Relaxed structures: I41/amd ThSiO4(100) on P63/mmc InSe(0001)

2 cells of ThSiO4(100) on 6 of InSe(0001), with [010] along [1-100]; the film is strained by −2.1% and −4.6% in the plane and +2.5% along its normal. The learned potential PET-MAD placed the film on the substrate, for up to three pairs of terminations. DFT then relaxed up to 6 Å on each side of the interface, with the rest of the substrate held and the rest of the film rigid, and the same atoms of each slab alone.

The interface (36 In, 96 O, 36 Se, 24 Si and 24 Th atoms), relaxed in r2SCAN+rVV10:
216
Lattice="0 6.9726 0 -12.0769 0 0 0 0 60.48" pbc="T T F"
Se -12.07 2.33 7.645
Se -8.045 2.33 7.645
Se -4.019 2.33 7.645
Se -10.058 5.816 7.645
Se -6.032 5.816 7.645
Se -2.006 5.816 7.645
In -10.058 1.17 8.915
In -6.033 1.17 8.915
In -2.007 1.17 8.915
In -12.071 4.656 8.915
In -8.045 4.656 8.915
In -4.02 4.656 8.915
In -10.064 1.162 11.713
In -6.038 1.162 11.713
In -2.013 1.162 11.713
In -8.051 4.648 11.713
In -4.026 4.648 11.713
In 0 4.648 11.713
Se -8.051 2.324 12.98
Se -4.026 2.324 12.98
Se 0 2.324 12.98
Se -10.064 5.81 12.98
Se -6.038 5.81 12.98
Se -2.013 5.81 12.98
Se -10.064 1.162 16.109
Se -6.038 1.162 16.109
Se -2.013 1.162 16.109
Se -8.051 4.648 16.109
Se -4.026 4.648 16.109
Se 0 4.648 16.109
In -8.051 2.324 17.377
In -4.026 2.324 17.377
In 0 2.324 17.377
In -10.064 5.81 17.377
In -6.038 5.81 17.377
In -2.013 5.81 17.377
In -8.051 2.324 20.168
In -4.026 2.324 20.168
In 0 2.324 20.168
In -10.064 5.81 20.168
In -6.038 5.81 20.168
In -2.013 5.81 20.168
Se -10.064 1.162 21.435
Se -6.038 1.162 21.435
Se -2.013 1.162 21.435
Se -8.051 4.648 21.435
Se -4.026 4.648 21.435
Se 0 4.648 21.435
Se -8.051 2.324 24.564
Se -4.026 2.324 24.564
Se 0 2.324 24.564
Se -10.064 5.81 24.564
Se -6.038 5.81 24.564
Se -2.013 5.81 24.564
In -6.042 1.157 25.812
In -2.009 1.156 25.811
In -8.047 4.644 25.811
In -0.004 4.643 25.811
In -10.064 1.176 25.869
In -4.026 4.663 25.869
In -2.024 1.147 28.583
In -6.033 1.175 28.585
In -12.067 4.634 28.584
In -8.057 4.662 28.585
In -10.06 1.169 28.696
In -4.031 4.656 28.696
Se -4.021 2.302 29.836
Se -10.069 5.788 29.836
Se -0.056 2.32 29.906
Se -8.001 2.351 29.906
Se -6.09 5.837 29.905
Se -1.958 5.807 29.906
O -3.721 0.387 32.174
O -9.759 0.727 32.173
O -10.378 3.874 32.174
O -4.34 4.213 32.174
O -5.827 1.767 33.127
O -2.234 2.829 33.13
O -8.272 5.254 33.129
O -11.864 6.316 33.13
Si -4.782 0.54 33.354
Si -10.82 0.571 33.354
Th -7.884 0.551 33.398
Th -1.847 0.559 33.396
Si -9.317 4.027 33.355
Th -6.214 4.037 33.398
Th -0.175 4.046 33.397
Si -3.279 4.057 33.355
O -11.867 1.794 33.538
O -8.271 2.803 33.541
O -2.232 5.28 33.54
O -5.828 6.289 33.541
O -9.884 0.415 34.691
O -3.847 0.699 34.692
O -4.215 3.899 34.692
O -10.253 4.184 34.693
O -1.282 0.526 35.714
O -7.32 0.59 35.714
O -0.74 4.012 35.714
O -6.779 4.075 35.714
Th -9.331 0.557 37.018
Si -6.335 0.564 37
Th -3.292 0.56 37.017
Si -0.296 0.55 37
O -11.358 1.807 36.987
O -5.322 1.82 37.029
O -8.78 2.795 36.988
O -2.739 2.783 37.029
Th -10.807 4.045 37.018
Th -4.768 4.042 37.019
Si -1.726 4.038 36.999
Si -7.765 4.052 36.999
O -8.779 5.306 37.025
O -2.743 5.293 36.984
O -11.359 6.269 37.026
O -5.318 6.281 36.985
O -7.294 0.554 38.299
O -1.255 0.554 38.299
O -6.806 4.049 38.299
O -0.768 4.049 38.299
O -9.822 0.561 39.363
O -3.784 0.561 39.363
O -10.314 4.042 39.364
O -4.276 4.042 39.364
Si -10.792 0.562 40.655
Th -7.796 0.557 40.656
Si -4.754 0.562 40.655
Th -1.758 0.557 40.656
O -11.806 1.816 40.653
O -5.767 1.816 40.653
O -8.329 2.789 40.657
O -2.291 2.789 40.657
Si -9.345 4.042 40.657
Th -6.302 4.048 40.656
Si -3.306 4.042 40.657
Th -0.263 4.048 40.656
O -8.336 5.3 40.658
O -2.297 5.3 40.658
O -11.804 6.278 40.656
O -5.765 6.278 40.656
O -9.826 0.562 41.95
O -3.787 0.562 41.95
O -10.313 4.04 41.95
O -4.274 4.04 41.95
O -7.295 0.556 43.014
O -1.257 0.556 43.014
O -6.803 4.048 43.013
O -0.764 4.048 43.013
Th -9.321 0.561 44.307
Si -6.325 0.556 44.308
Th -3.283 0.561 44.307
Si -0.287 0.556 44.308
O -11.355 1.814 44.309
O -5.316 1.814 44.309
O -8.784 2.792 44.307
O -2.746 2.792 44.307
Th -10.816 4.043 44.306
Si -7.773 4.048 44.306
Th -4.777 4.043 44.306
Si -1.735 4.048 44.306
O -8.787 5.302 44.304
O -2.748 5.302 44.304
O -11.349 6.275 44.308
O -5.31 6.275 44.308
O -7.294 0.554 45.601
O -1.255 0.554 45.601
O -6.806 4.049 45.601
O -0.768 4.049 45.601
O -9.822 0.561 46.664
O -3.784 0.561 46.664
O -10.314 4.042 46.665
O -4.276 4.042 46.665
Th -7.782 0.554 47.949
Th -1.743 0.554 47.949
O -11.798 1.812 47.94
O -5.76 1.812 47.94
O -8.339 2.784 47.943
O -2.301 2.784 47.943
O -8.341 5.297 47.944
O -2.303 5.297 47.944
O -11.795 6.272 47.943
O -5.756 6.272 47.943
Si -10.788 0.557 47.952
Si -4.75 0.557 47.952
Si -9.349 4.04 47.954
Th -6.317 4.043 47.95
Si -3.311 4.04 47.954
Th -0.279 4.043 47.95
O -9.807 0.561 49.238
O -3.768 0.561 49.238
O -10.331 4.04 49.239
O -4.293 4.04 49.239
O -7.225 0.556 50.272
O -1.187 0.556 50.272
O -6.871 4.043 50.273
O -0.833 4.043 50.273
Th -9.248 0.554 51.539
Th -3.209 0.554 51.539
Th -10.893 4.038 51.54
Th -4.854 4.038 51.54
Si -6.324 0.552 51.656
Si -0.285 0.552 51.656
O -11.303 1.786 51.677
O -5.265 1.786 51.677
O -8.836 2.807 51.672
O -2.798 2.807 51.672
Si -7.778 4.04 51.654
Si -1.739 4.04 51.654
O -8.837 5.272 51.667
O -2.799 5.272 51.667
O -11.302 6.293 51.674
O -5.263 6.293 51.674
O -7.422 0.551 52.806
O -1.384 0.551 52.806
O -6.684 4.043 52.808
O -0.646 4.043 52.808

The strained slab of I41/amd ThSiO4(100) alone (96 O, 24 Si and 24 Th atoms), relaxed in r2SCAN+rVV10:
144
Lattice="0 6.9726 0 -12.0769 0 0 0 0 34.56" pbc="T T F"
O -9.722 0.567 6.941
O -3.683 0.566 6.941
O -10.42 4.049 6.941
O -4.382 4.049 6.941
Si -10.807 0.565 8.106
Si -4.769 0.565 8.106
O -11.864 1.796 8.081
O -5.825 1.796 8.079
O -8.277 2.819 8.078
O -2.238 2.819 8.077
Si -9.334 4.05 8.105
Si -3.295 4.05 8.105
O -8.277 5.282 8.075
O -2.239 5.282 8.075
O -11.864 6.306 8.075
O -5.825 6.306 8.077
Th -7.887 0.564 8.215
Th -1.849 0.564 8.215
Th -6.215 4.051 8.216
Th -0.176 4.051 8.216
O -9.906 0.563 9.485
O -3.868 0.564 9.485
O -10.233 4.051 9.485
O -4.195 4.05 9.485
O -7.317 0.563 10.515
O -1.279 0.563 10.515
O -6.784 4.051 10.515
O -0.746 4.051 10.515
Th -9.334 0.564 11.816
Si -6.333 0.563 11.803
Th -3.296 0.564 11.816
Si -0.295 0.563 11.803
O -11.361 1.821 11.807
O -5.322 1.821 11.808
O -8.779 2.793 11.808
O -2.74 2.793 11.807
Th -10.805 4.05 11.817
Th -4.767 4.05 11.817
Si -7.768 4.051 11.803
Si -1.729 4.051 11.803
O -8.781 5.307 11.806
O -2.743 5.307 11.806
O -11.358 6.279 11.806
O -5.32 6.279 11.806
O -7.294 0.56 13.098
O -1.256 0.56 13.098
O -6.807 4.055 13.098
O -0.768 4.055 13.098
O -9.822 0.567 14.161
O -3.784 0.567 14.161
O -10.315 4.048 14.162
O -4.276 4.048 14.162
Si -10.793 0.568 15.454
Th -7.797 0.563 15.454
Si -4.754 0.568 15.454
Th -1.758 0.563 15.454
O -11.806 1.822 15.452
O -5.768 1.822 15.452
O -8.33 2.795 15.456
O -2.291 2.795 15.456
Si -9.345 4.048 15.456
Si -3.307 4.048 15.456
Th -6.302 4.054 15.455
Th -0.264 4.054 15.455
O -8.336 5.306 15.457
O -2.298 5.306 15.457
O -11.804 6.284 15.454
O -5.765 6.284 15.454
O -9.826 0.569 16.749
O -3.788 0.569 16.749
O -10.313 4.046 16.749
O -4.275 4.046 16.749
O -7.295 0.562 17.813
O -1.257 0.562 17.813
O -6.803 4.054 17.812
O -0.765 4.054 17.812
Th -9.322 0.568 19.106
Si -6.326 0.562 19.107
Th -3.283 0.568 19.106
Si -0.287 0.562 19.107
O -11.355 1.82 19.108
O -5.317 1.82 19.108
O -8.785 2.798 19.105
O -2.746 2.798 19.105
Th -10.816 4.049 19.105
Th -4.778 4.049 19.105
Si -7.773 4.054 19.104
Si -1.735 4.054 19.104
O -8.787 5.308 19.103
O -2.749 5.308 19.103
O -11.349 6.281 19.107
O -5.311 6.281 19.107
O -7.294 0.56 20.4
O -1.256 0.56 20.4
O -6.807 4.055 20.399
O -0.768 4.055 20.399
O -9.822 0.567 21.463
O -3.784 0.567 21.463
O -10.315 4.048 21.464
O -4.276 4.048 21.464
Th -7.782 0.56 22.747
Th -1.744 0.56 22.747
O -11.798 1.819 22.739
O -5.76 1.819 22.739
O -8.34 2.791 22.742
O -2.301 2.791 22.742
Th -6.318 4.049 22.749
Th -0.279 4.049 22.749
O -8.342 5.303 22.743
O -2.303 5.303 22.743
O -11.795 6.278 22.742
O -5.757 6.278 22.742
Si -10.788 0.564 22.751
Si -4.75 0.564 22.751
Si -9.35 4.046 22.753
Si -3.311 4.046 22.753
O -9.807 0.567 24.037
O -3.769 0.567 24.037
O -10.332 4.046 24.038
O -4.293 4.046 24.038
O -7.226 0.562 25.071
O -1.187 0.562 25.071
O -6.872 4.049 25.071
O -0.833 4.049 25.071
Th -9.248 0.56 26.337
Th -3.21 0.56 26.337
Th -10.893 4.044 26.339
Th -4.855 4.044 26.339
Si -6.324 0.558 26.455
Si -0.286 0.558 26.455
O -11.304 1.792 26.476
O -5.265 1.792 26.476
O -8.836 2.813 26.47
O -2.798 2.813 26.47
Si -7.778 4.046 26.453
Si -1.74 4.046 26.453
O -8.838 5.278 26.466
O -2.799 5.278 26.466
O -11.302 6.299 26.473
O -5.263 6.299 26.473
O -7.423 0.558 27.605
O -1.384 0.558 27.605
O -6.685 4.049 27.607
O -0.646 4.049 27.607
